Relaxed point defects in V8GaC4 (C2/m)

Each is one defect in a periodic cell, named by the atoms that it adds and removes. Nearby atoms may have rearranged, and its site needn't be the most stable one. Unless it was free, the lattice is the bulk crystal's, which may come from another functional.

Fe in place of one C atom (C19FeGa5V40), relaxed in r2SCAN:
65
Lattice="-5.9116 0 7.3567 -6.8654 7.1544 -0.0112 -6.8654 -7.1544 -0.0112" pbc="T T T"
Ga -6.849 -4.311 -0.009
Ga -6.849 4.311 -0.009
V -4.516 0 0.544
V -4.493 -2.851 0.557
V -11.374 -1.452 0.588
V -11.374 1.452 0.588
V -4.493 2.851 0.557
C -10.141 -2.87 1.243
C -3.259 -1.432 1.195
C -10.145 0 1.227
C -3.259 1.432 1.195
C -10.141 2.87 1.243
V -1.967 0 1.608
V -8.87 -4.297 1.826
V -8.884 -1.423 1.823
V -8.884 1.423 1.823
V -8.87 4.297 1.826
V -6.488 -2.806 2.433
V -13.44 -1.376 2.448
V -13.44 1.376 2.448
V -6.488 2.806 2.433
V -6.489 0 2.458
V -10.952 -2.843 3.079
V -4.032 -1.42 3.068
V -11.018 0 3.066
V -4.032 1.42 3.068
V -10.952 2.843 3.079
C -7.518 -4.193 3.3
C -7.55 -1.393 3.347
C -7.55 1.393 3.347
C -7.518 4.193 3.3
Fe -15.367 0 3.692
C -12.003 -4.316 3.922
C -12.003 4.316 3.922
C -12.093 -1.433 3.957
C -5.14 0 3.953
C -12.093 1.433 3.957
V -8.64 -2.765 4.275
V -8.669 0 4.253
V -8.64 2.765 4.275
V -8.691 -5.296 4.435
V -8.691 5.296 4.435
V -13.1 -2.907 4.834
V -13.1 2.907 4.834
V -6.208 -1.423 4.854
V -13.147 0 4.905
V -6.208 1.423 4.854
V -17.52 0 5.443
V -10.774 -4.264 5.533
V -10.759 -1.423 5.492
V -10.759 1.423 5.492
V -10.774 4.264 5.533
C -9.496 -2.845 6.113
C -9.505 0 6.102
C -9.496 2.845 6.113
C -16.385 -1.457 6.187
C -16.385 1.457 6.187
V -8.252 -1.427 6.737
V -8.252 1.427 6.737
V -15.107 -2.9 6.817
V -15.152 0 6.764
V -15.107 2.9 6.817
Ga -12.776 -1.426 7.327
Ga -19.562 0 7.276
Ga -12.776 1.426 7.327
